Relaxed structures from a DFT study of P at the Σ3 (112)[1-10] symmetric tilt grain boundary in fcc Ir

They can include metastable forms and reference structures, such as a clean host or a free molecule. Learned potentials proposed many of the starting structures, and made any amorphous part.

A bicrystal and its third vector (Ir128P), relaxed in r2SCAN:
129
Lattice="5.4376 6.6597 -0.0022 -5.4376 6.6597 -0.0022 0 -0.0083 25.6956" pbc="T T T"
Ir -0.682 1.616 0.543
Ir -3.401 8.277 0.539
Ir -0.682 8.276 0.541
Ir 2.037 8.276 0.542
Ir -4.76 6.107 1.374
Ir -2.041 6.107 1.374
Ir 0.678 6.106 1.373
Ir 3.396 6.106 1.376
Ir -0.683 3.871 2.012
Ir 2.037 3.87 2.011
Ir -0.681 10.531 2.01
Ir 2.037 10.533 2.009
Ir 0.678 1.674 2.841
Ir -2.042 8.334 2.841
Ir 0.677 8.332 2.844
Ir 3.397 8.332 2.844
Ir -3.401 6.106 3.698
Ir -0.681 6.105 3.699
Ir 2.037 6.106 3.698
Ir 4.755 6.105 3.699
Ir -2.041 3.886 4.395
Ir 0.678 3.887 4.398
Ir -2.042 10.547 4.398
Ir 0.678 10.546 4.393
Ir -0.681 1.674 5.224
Ir -3.401 8.334 5.223
Ir -0.682 8.333 5.222
Ir 2.037 8.334 5.218
Ir -4.751 6.113 6.023
Ir -2.05 6.113 6.023
Ir 0.675 6.12 6.033
Ir 3.399 6.12 6.035
Ir 2.037 10.545 6.746
Ir -0.683 3.884 6.754
Ir 2.037 3.883 6.753
Ir -0.681 10.544 6.752
Ir 0.678 1.669 7.583
Ir -2.041 8.328 7.583
Ir 0.68 8.333 7.58
Ir 3.395 8.333 7.58
Ir -3.401 6.116 8.388
Ir -0.692 6.121 8.353
Ir 2.037 6.12 8.354
Ir 4.766 6.121 8.353
Ir -2.044 3.898 9.1
Ir 0.674 3.9 9.096
Ir -2.038 10.56 9.096
Ir 0.68 10.558 9.097
Ir -0.666 1.671 9.948
Ir -0.697 8.331 9.946
Ir 2.037 8.37 9.934
Ir -3.401 8.304 9.97
Ir 0.606 6.079 10.721
Ir 3.468 6.079 10.723
Ir -4.76 6.125 10.797
Ir -2.041 6.125 10.797
Ir 2.037 3.828 11.435
Ir -0.71 3.877 11.427
Ir -0.654 10.537 11.425
Ir 2.037 10.586 11.44
Ir 0.671 1.704 12.299
Ir -2.035 8.364 12.299
Ir 3.424 8.441 12.35
P 2.038 6.479 12.38
Ir 0.651 8.441 12.35
Ir -2.043 5.03 13.404
Ir 0.608 4.955 13.415
Ir 3.466 4.955 13.418
Ir 0.679 11.689 13.402
Ir -3.401 7.213 14.241
Ir -0.703 7.216 14.278
Ir 4.777 7.216 14.278
Ir 2.037 7.332 14.413
Ir -2.019 2.811 14.916
Ir 0.687 2.767 14.915
Ir -2.051 9.427 14.915
Ir 0.656 9.471 14.914
Ir -3.401 4.997 15.734
Ir -0.68 4.987 15.745
Ir -0.684 11.646 15.743
Ir 2.037 4.967 15.784
Ir -4.758 7.205 16.6
Ir -2.043 7.205 16.602
Ir 0.661 7.203 16.634
Ir 3.413 7.203 16.633
Ir -0.679 2.772 17.309
Ir 2.037 2.762 17.308
Ir -0.684 9.432 17.307
Ir 2.037 9.439 17.301
Ir -2.044 4.981 18.123
Ir 0.673 4.982 18.125
Ir 3.401 4.982 18.127
Ir 0.681 11.641 18.121
Ir -3.401 7.195 18.944
Ir -0.691 7.2 18.958
Ir 2.037 7.199 18.952
Ir 4.765 7.2 18.958
Ir -2.042 2.773 19.655
Ir 0.679 2.77 19.658
Ir -2.042 9.43 19.658
Ir 0.678 9.432 19.653
Ir -3.401 4.985 20.485
Ir -0.684 4.986 20.479
Ir 2.037 4.987 20.476
Ir -0.68 11.646 20.477
Ir -4.757 7.197 21.308
Ir -2.044 7.197 21.31
Ir 0.677 7.2 21.304
Ir 3.397 7.199 21.304
Ir -0.682 2.756 21.996
Ir 2.037 2.757 21.995
Ir -0.681 9.416 21.994
Ir 2.037 9.414 21.994
Ir -2.042 4.982 22.858
Ir 0.677 4.984 22.852
Ir 3.397 4.984 22.854
Ir 0.678 11.642 22.856
Ir -3.401 7.181 23.692
Ir -0.682 7.181 23.689
Ir 2.037 7.182 23.688
Ir 4.756 7.181 23.689
Ir -2.041 2.756 24.321
Ir 0.678 2.758 24.318
Ir -2.041 9.418 24.318
Ir 0.678 9.416 24.319
Ir -3.401 4.924 25.158
Ir -0.681 4.924 25.157
Ir 2.037 4.924 25.155
Ir -0.683 11.584 25.155

A bicrystal and its third vector (Ir64P), relaxed in r2SCAN:
65
Lattice="5.4376 0 0.0001 2.7188 6.6597 -0.0096 0.0003 -0.0368 25.8382" pbc="T T T"
Ir 2.04 1.619 0.54
Ir 4.758 1.617 0.539
Ir 3.399 6.107 1.365
Ir 6.117 6.107 1.365
Ir 2.04 3.875 2.012
Ir 4.758 3.871 2.006
Ir 3.399 1.675 2.841
Ir 6.118 1.675 2.841
Ir 4.758 6.105 3.689
Ir 7.477 6.107 3.69
Ir 3.398 3.886 4.395
Ir 6.118 3.886 4.395
Ir 2.04 1.67 5.226
Ir 4.758 1.676 5.224
Ir 3.391 6.114 6.013
Ir 6.126 6.114 6.013
Ir 2.04 3.881 6.751
Ir 4.758 3.887 6.753
Ir 3.401 1.676 7.592
Ir 6.115 1.676 7.592
Ir 4.758 6.128 8.315
Ir 7.477 6.118 8.349
Ir 3.403 3.903 9.107
Ir 6.113 3.903 9.107
Ir 2.039 1.67 9.941
Ir 4.758 1.696 9.95
Ir 3.45 6.094 10.724
Ir 6.067 6.093 10.722
Ir 2.04 3.843 11.437
Ir 4.758 3.868 11.465
Ir 3.372 1.77 12.429
Ir 6.146 1.77 12.428
P 7.476 6.438 12.437
Ir 3.446 4.88 13.514
Ir 6.071 4.88 13.514
Ir 2.04 0.498 14.392
Ir 4.759 0.599 14.496
Ir 3.374 2.723 15.067
Ir 6.145 2.723 15.068
Ir 2.04 4.91 15.91
Ir 4.759 4.923 15.868
Ir 0.696 0.481 16.753
Ir 3.384 0.481 16.753
Ir 2.04 2.718 17.457
Ir 4.759 2.705 17.452
Ir 3.404 4.921 18.257
Ir 6.114 4.921 18.257
Ir 2.04 0.48 19.1
Ir 4.759 0.478 19.078
Ir 3.401 2.71 19.798
Ir 6.117 2.71 19.798
Ir 2.04 4.925 20.615
Ir 4.759 4.924 20.617
Ir 0.679 0.477 21.445
Ir 3.402 0.477 21.445
Ir 2.04 2.692 22.134
Ir 4.759 2.693 22.135
Ir 3.399 4.923 22.992
Ir 6.119 4.922 22.992
Ir 2.04 0.462 23.829
Ir 4.759 0.46 23.83
Ir 3.4 2.696 24.458
Ir 6.118 2.696 24.458
Ir 2.04 4.862 25.294
Ir 4.759 4.861 25.293
